Relaxed structures: Li3InAl2Se6

In Li3InAl2Se6, every Se atom was replaced by S or Te. Each began in the structure of Li3InAl2Se6, and the atoms and the lattice relaxed within its symmetry.

Li3InAl2Se6 (I-4), relaxed in r2SCAN (our DFT code):
{"group": "I-4", "cell": {"a": 5.91, "c": 33.274}, "sites": [["Al", "2b", 0, 0, 0.5], ["Al", "2d", 0, 0.5, 0.75], ["Al", "4f", 0, 0.5, 0.0803], ["In", "4e", 0, 0, 0.1657], ["Li", "2a", 0, 0, 0], ["Li", "2c", 0, 0.5, 0.25], ["Li", "4e", 0, 0, 0.3358], ["Li", "4f", 0, 0.5, 0.5797], ["Se", "8g", 0.2266, 0.7483, 0.4601], ["Se", "8g", 0.2322, 0.2565, 0.7098], ["Se", "8g", 0.2367, 0.2602, 0.3799]]}

Li3InAl2Se6 (I-4), relaxed in optB88-vdW (CP2K):
{"group": "I-4", "cell": {"a": 5.913, "c": 33.715}, "sites": [["Al", "2b", 0, 0, 0.5], ["Al", "2d", 0, 0.5, 0.75], ["Al", "4f", 0, 0.5, 0.0801], ["In", "4e", 0, 0, 0.1656], ["Li", "2a", 0, 0, 0], ["Li", "2c", 0, 0.5, 0.25], ["Li", "4e", 0, 0, 0.336], ["Li", "4f", 0, 0.5, 0.5796], ["Se", "8g", 0.2301, 0.25, 0.71], ["Se", "8g", 0.2313, 0.7482, 0.4602], ["Se", "8g", 0.2354, 0.2544, 0.3802]]}

Li3InAl2S6 (I-4), relaxed in PBEsol (our DFT code):
{"group": "I-4", "cell": {"a": 5.59, "c": 31.456}, "sites": [["Al", "2b", 0, 0, 0.5], ["Al", "2d", 0, 0.5, 0.75], ["Al", "4f", 0, 0.5, 0.08], ["In", "4e", 0, 0, 0.1656], ["Li", "2a", 0, 0, 0], ["Li", "2c", 0, 0.5, 0.25], ["Li", "4e", 0, 0, 0.3359], ["Li", "4f", 0, 0.5, 0.5793], ["S", "8g", 0.2257, 0.7482, 0.4603], ["S", "8g", 0.231, 0.2561, 0.71], ["S", "8g", 0.2358, 0.26, 0.3803]]}

Li3InAl2Te6 (I-4), relaxed in PBEsol (our DFT code):
{"group": "I-4", "cell": {"a": 6.366, "c": 36.051}, "sites": [["Al", "2b", 0, 0, 0.5], ["Al", "2d", 0, 0.5, 0.75], ["Al", "4f", 0, 0.5, 0.081], ["In", "4e", 0, 0, 0.166], ["Li", "2a", 0, 0, 0], ["Li", "2c", 0, 0.5, 0.25], ["Li", "4e", 0, 0, 0.3353], ["Li", "4f", 0, 0.5, 0.5805], ["Te", "8g", 0.2342, 0.7487, 0.4597], ["Te", "8g", 0.2356, 0.2518, 0.7096], ["Te", "8g", 0.2395, 0.2548, 0.3789]]}

Li3InAl2Te6 (I-4), relaxed in optB88-vdW (CP2K):
{"group": "I-4", "cell": {"a": 6.379, "c": 36.825}, "sites": [["Al", "2b", 0, 0, 0.5], ["Al", "2d", 0, 0.5, 0.75], ["Al", "4f", 0, 0.5, 0.0808], ["In", "4e", 0, 0, 0.166], ["Li", "2a", 0, 0, 0], ["Li", "2c", 0, 0.5, 0.25], ["Li", "4e", 0, 0, 0.3354], ["Li", "4f", 0, 0.5, 0.5805], ["Te", "8g", 0.2333, 0.247, 0.7098], ["Te", "8g", 0.2377, 0.7486, 0.4598], ["Te", "8g", 0.2377, 0.2508, 0.3792]]}

Li3InAl2S6 (I-4), held on the lattice of Li3InAl2Se6, relaxed in r2SCAN (our DFT code):
{"group": "I-4", "cell": {"a": 5.91, "c": 33.274}, "sites": [["Al", "2b", 0, 0, 0.5], ["Al", "2d", 0, 0.5, 0.75], ["Al", "4f", 0, 0.5, 0.0796], ["In", "4e", 0, 0, 0.1651], ["Li", "2a", 0, 0, 0], ["Li", "2c", 0, 0.5, 0.25], ["Li", "4e", 0, 0, 0.3358], ["Li", "4f", 0, 0.5, 0.5787], ["S", "8g", 0.2026, 0.7481, 0.4606], ["S", "8g", 0.2168, 0.7356, 0.1194], ["S", "8g", 0.2196, 0.7324, 0.7901]]}

Li3InAl2S6 (I-4), held on the lattice of Li3InAl2Se6, relaxed in PBEsol (our DFT code):
{"group": "I-4", "cell": {"a": 5.882, "c": 33.074}, "sites": [["Al", "2b", 0, 0, 0.5], ["Al", "2d", 0, 0.5, 0.75], ["Al", "4f", 0, 0.5, 0.0797], ["In", "4e", 0, 0, 0.1651], ["Li", "2a", 0, 0, 0], ["Li", "2c", 0, 0.5, 0.25], ["Li", "4e", 0, 0, 0.3357], ["Li", "4f", 0, 0.5, 0.5788], ["S", "8g", 0.2058, 0.7483, 0.4605], ["S", "8g", 0.2199, 0.7361, 0.1195], ["S", "8g", 0.2224, 0.7331, 0.7901]]}
